Relaxed crystal structures

NO3Cl (P212121), relaxed in HSE06+D3:
{"group": "P2_12_12_1", "cell": {"a": 4.042, "b": 6.855, "c": 11.975}, "sites": [["N", "4a", 0.1682, 0.0119, 0.4566], ["Cl", "4a", 0.2138, 0.0501, 0.2414], ["O", "4a", 0.0347, 0.0676, 0.5394], ["O", "4a", 0.0408, 0.1155, 0.362], ["O", "4a", 0.1259, 0.1073, 0.9419]]}

NOCl (Pnma), relaxed in HSE06+D3:
{"group": "Pnma", "cell": {"a": 11.143, "b": 5.278, "c": 4.12}, "sites": [["Cl", "4c", 0.1501, 0.25, 0.0283], ["N", "4c", 0.3363, 0.25, 0.1841], ["O", "4c", 0.399, 0.25, -0.0209]]}

BrClO4 (P21), relaxed in HSE06+D3:
{"group": "P2_1", "cell": {"a": 9.013, "b": 4.781, "c": 5.063, "beta": 80.92}, "sites": [["Br", "2a", 0.1127, 0, 0.0032], ["O", "2a", 0.2612, 0.2656, -0.0084], ["Cl", "2a", 0.3082, 0.3432, 0.2843], ["O", "2a", 0.4241, 0.5323, 0.1977], ["O", "2a", 0.353, 0.0921, 0.3908], ["O", "2a", 0.1786, 0.4614, 0.4346]]}

SO3I3Cl (P21), relaxed in HSE06+D3:
{"group": "P2_1", "cell": {"a": 6.296, "b": 9.253, "c": 7.61, "beta": 79.38}, "sites": [["I", "2a", 0.3108, 0.2026, -0.1065], ["I", "2a", 0.0082, -0.1132, -0.019], ["I", "2a", 0.4103, 0.115, 0.2192], ["O", "2a", 0.4525, 0.0512, 0.4992], ["S", "2a", 0.6564, 0.0126, 0.5591], ["O", "2a", 0.6127, -0.0024, 0.751], ["O", "2a", 0.777, -0.099, 0.4573], ["Cl", "2a", 0.8388, 0.1946, 0.5131]]}

SO3I2Cl (C2/m), relaxed in HSE06+D3:
{"group": "C2/m", "cell": {"a": 12.457, "b": 9.171, "c": 5.829, "beta": 109.42}, "sites": [["I", "8j", 0.0681, 0.1758, 0.3729], ["O", "8j", 0.2046, 0.1317, 0.1109], ["S", "4i", 0.2724, 0, 0.1486], ["O", "4i", 0.3726, 0, 0.36], ["Cl", "4i", 0.3343, 0, 0.8616]]}

SO3I2Cl (P-1), relaxed in HSE06+D3:
{"group": "P-1", "cell": {"a": 7.611, "b": 7.522, "c": 5.732, "alpha": 101.14, "beta": 97.28, "gamma": 90.95}, "sites": [["I", "2i", -0.0944, 0.2087, -0.1598], ["I", "2i", 0.2444, -0.0319, -0.1162], ["O", "2i", 0.0726, 0.2963, -0.477], ["Cl", "2i", 0.4256, 0.2004, -0.4478], ["S", "2i", 0.237, 0.402, -0.4679], ["O", "2i", 0.2868, 0.5309, -0.2513], ["O", "2i", 0.2569, 0.4539, -0.6906]]}

SO3I2Cl (P-1), relaxed in HSE06+D3:
{"group": "P-1", "cell": {"a": 6.332, "b": 7.823, "c": 7.648, "alpha": 70.73, "beta": 77.81, "gamma": 62.06}, "sites": [["I", "2i", 0.1936, 0.5335, -0.3363], ["I", "2i", 0.0093, -0.2324, 0.3514], ["O", "2i", 0.3477, 0.3784, 0.0017], ["Cl", "2i", 0.3739, 0.0137, 0.2414], ["S", "2i", 0.5032, 0.2313, 0.1467], ["O", "2i", 0.7484, 0.1216, 0.0851], ["O", "2i", 0.4717, 0.298, 0.3085]]}

SO3I2Cl (P-1), relaxed in HSE06+D3:
{"group": "P-1", "cell": {"a": 5.641, "b": 8.355, "c": 7.31, "alpha": 70.52, "beta": 84.8, "gamma": 77.59}, "sites": [["I", "2i", 0.2314, -0.0207, 0.2068], ["I", "2i", 0.0717, 0.249, -0.0906], ["O", "2i", 0.343, -0.2994, 0.4641], ["S", "2i", 0.4222, -0.3155, 0.6558], ["Cl", "2i", 0.7981, -0.3582, 0.6201], ["O", "2i", 0.3755, -0.4677, 0.8044], ["O", "2i", 0.3657, -0.156, 0.6992]]}

SO3I2Cl (P-1), relaxed in HSE06+D3:
{"group": "P-1", "cell": {"a": 6.191, "b": 8.758, "c": 6.845, "alpha": 64.98, "beta": 80.93, "gamma": 73.16}, "sites": [["I", "2i", 0.2025, 0.0654, 0.1354], ["I", "2i", -0.0889, 0.2711, -0.1611], ["O", "2i", 0.473, -0.1933, 0.3678], ["S", "2i", 0.495, -0.2534, 0.5999], ["Cl", "2i", 0.3138, -0.442, 0.726], ["O", "2i", 0.7209, -0.3467, 0.6671], ["O", "2i", 0.38, -0.1272, 0.6867]]}

SO3I2Cl (P-1), relaxed in HSE06+D3:
{"group": "P-1", "cell": {"a": 6.441, "b": 7.94, "c": 8.335, "alpha": 60.94, "beta": 69.21, "gamma": 62.42}, "sites": [["I", "2i", 0.178, 0.0105, 0.1589], ["I", "2i", -0.0051, 0.2934, -0.14], ["O", "2i", 0.3917, -0.2512, 0.4864], ["S", "2i", 0.5036, -0.3804, 0.6479], ["Cl", "2i", 0.4968, -0.1746, 0.7371], ["O", "2i", 0.383, -0.5059, 0.8057], ["O", "2i", 0.7594, -0.4861, 0.6032]]}
